Relaxed surfaces of ZrMoN (P4/nmm)

Miller indices refer to the conventional cell with roughly a = 3.2 Å, c = 7.8 Å. A slab's termination, or an adsorbate's site, needn't be the most stable one. Unless it was free, the lattice is the bulk crystal's, which may come from another functional.

A (110) slab (8 Mo, 8 N and 8 Zr atoms), relaxed in r2SCAN:
24
Lattice="4.547 0 0 0 7.8118 0 0 0 21.8204" pbc="T T F"
N 0 1.079 7.437
N 2.273 6.733 7.437
Zr 2.273 1.13 7.59
Mo 0 3.225 7.628
Mo 2.273 4.587 7.628
Zr 0 6.682 7.59
N 2.273 1.031 9.728
N 0 6.781 9.728
Zr 0 1.259 9.811
Mo 2.273 3.242 9.753
Mo 0 4.57 9.753
Zr 2.273 6.553 9.811
Zr 2.273 1.259 12.01
Zr 0 6.553 12.01
N 0 1.031 12.092
Mo 0 3.242 12.067
Mo 2.273 4.57 12.067
N 2.273 6.781 12.092
Zr 0 1.13 14.231
Mo 2.273 3.225 14.192
Mo 0 4.587 14.192
Zr 2.273 6.682 14.231
N 2.273 1.079 14.383
N 0 6.733 14.383

A (110) slab with H added as an adsorbate (1 H, 16 Mo, 16 N and 16 Zr atoms), relaxed in r2SCAN with the first 24 atoms held:
49
Lattice="4.547 7.8118 0 -4.547 7.8118 0 0 0 21.8204" pbc="T T F"
N 0 1.079 6.187
N -2.273 6.733 6.187
N 2.273 6.733 6.187
N 0 8.891 6.187
Zr 0 6.682 6.34
Zr -2.273 8.942 6.34
Zr 2.273 8.942 6.34
Zr 0 14.494 6.34
Mo 0 3.225 6.378
Mo -2.273 4.587 6.378
Mo 2.273 4.587 6.378
Mo 0 11.037 6.378
Mo 0 4.57 8.503
N 0 6.781 8.478
N -2.273 8.843 8.478
N 2.273 8.843 8.478
Mo -2.273 11.054 8.503
Mo 2.273 11.054 8.503
Mo 0 12.382 8.503
N 0 14.592 8.478
Zr 0 1.259 8.561
Zr -2.273 6.553 8.561
Zr 2.273 6.553 8.561
Zr 0 9.07 8.561
N 0.002 1.03 10.83
Mo 0.006 3.24 10.827
Mo -2.273 4.565 10.837
Mo 2.27 4.577 10.826
Zr -0.001 6.545 10.767
N -2.272 6.778 10.841
N 2.273 6.788 10.83
N 0.001 8.844 10.838
Zr -2.271 9.081 10.763
Zr 2.273 9.076 10.755
Mo 0 11.058 10.836
Zr 0.002 14.357 10.763
Zr 0.011 1.137 12.971
Mo 0.042 4.594 12.952
Zr -2.286 6.667 12.987
Zr 2.282 6.693 12.972
Zr -0.01 8.941 12.98
Mo -2.277 11.046 12.955
Mo 2.269 11.026 13
Mo -0.012 12.414 12.957
N 0.008 6.732 13.138
N -2.268 8.882 13.126
N 2.283 8.917 13.109
N -0.013 14.574 13.116
H 1.711 12.548 13.977

A (110) slab with H added as an adsorbate (1 H, 16 Mo, 16 N and 16 Zr atoms), relaxed in r2SCAN with the first 24 atoms held:
49
Lattice="4.547 7.8118 0 -4.547 7.8118 0 0 0 21.8204" pbc="T T F"
N 0 1.079 6.187
N -2.273 6.733 6.187
N 2.273 6.733 6.187
N 0 8.891 6.187
Zr 0 6.682 6.34
Zr -2.273 8.942 6.34
Zr 2.273 8.942 6.34
Zr 0 14.494 6.34
Mo 0 3.225 6.378
Mo -2.273 4.587 6.378
Mo 2.273 4.587 6.378
Mo 0 11.037 6.378
Mo 0 4.57 8.503
N 0 6.781 8.478
N -2.273 8.843 8.478
N 2.273 8.843 8.478
Mo -2.273 11.054 8.503
Mo 2.273 11.054 8.503
Mo 0 12.382 8.503
N 0 14.592 8.478
Zr 0 1.259 8.561
Zr -2.273 6.553 8.561
Zr 2.273 6.553 8.561
Zr 0 9.07 8.561
N -0.001 1.029 10.833
Mo -0.001 3.243 10.836
Mo -2.273 4.577 10.829
Mo 2.273 4.565 10.834
Zr 0.002 6.542 10.765
N -2.273 6.785 10.831
N 2.273 6.781 10.833
N 0.001 8.841 10.833
Zr -2.273 9.069 10.751
Zr 2.273 9.085 10.76
Mo 0.001 11.055 10.836
Zr -0.002 14.354 10.765
Zr -0.007 1.133 12.975
Mo -0.016 4.593 12.961
Zr -2.273 6.684 12.975
Zr 2.273 6.686 12.976
Zr 0.007 8.945 12.975
Mo -2.273 11.006 12.994
Mo 2.273 11.048 12.956
Mo 0.016 12.405 12.961
N -0.008 6.741 13.13
N -2.273 8.9 13.108
N 2.273 8.891 13.124
N 0.008 14.553 13.13
H 2.273 4.786 13.974

A (110) slab with H added as an adsorbate (1 H, 16 Mo, 16 N and 16 Zr atoms), relaxed in r2SCAN with the first 24 atoms held:
49
Lattice="4.547 7.8118 0 -4.547 7.8118 0 0 0 21.8204" pbc="T T F"
N 0 1.079 6.187
N -2.273 6.733 6.187
N 2.273 6.733 6.187
N 0 8.891 6.187
Zr 0 6.682 6.34
Zr -2.273 8.942 6.34
Zr 2.273 8.942 6.34
Zr 0 14.494 6.34
Mo 0 3.225 6.378
Mo -2.273 4.587 6.378
Mo 2.273 4.587 6.378
Mo 0 11.037 6.378
Mo 0 4.57 8.503
N 0 6.781 8.478
N -2.273 8.843 8.478
N 2.273 8.843 8.478
Mo -2.273 11.054 8.503
Mo 2.273 11.054 8.503
Mo 0 12.382 8.503
N 0 14.592 8.478
Zr 0 1.259 8.561
Zr -2.273 6.553 8.561
Zr 2.273 6.553 8.561
Zr 0 9.07 8.561
N 0.002 1.035 10.846
Mo -0.001 3.249 10.845
Mo -2.281 4.574 10.82
Mo 2.275 4.562 10.845
Zr -0.001 6.547 10.76
N -2.276 6.786 10.828
N 2.272 6.777 10.846
N 0.003 8.837 10.828
Zr -2.273 9.077 10.76
Zr 2.274 9.077 10.768
Mo 0.008 11.05 10.82
Zr 0 14.358 10.768
Mo 2.251 11.034 12.946
Mo 0.022 12.402 12.946
Zr 0.006 1.126 12.991
Mo -0.005 4.576 12.984
Zr -2.267 6.684 12.971
Zr 2.268 6.686 12.991
Zr -0.007 8.939 12.971
Mo -2.269 11.047 12.984
N -0.002 6.733 13.116
N -2.271 8.891 13.116
N 2.27 8.89 13.136
N 0.004 14.545 13.136
H 1.137 3.906 14.296
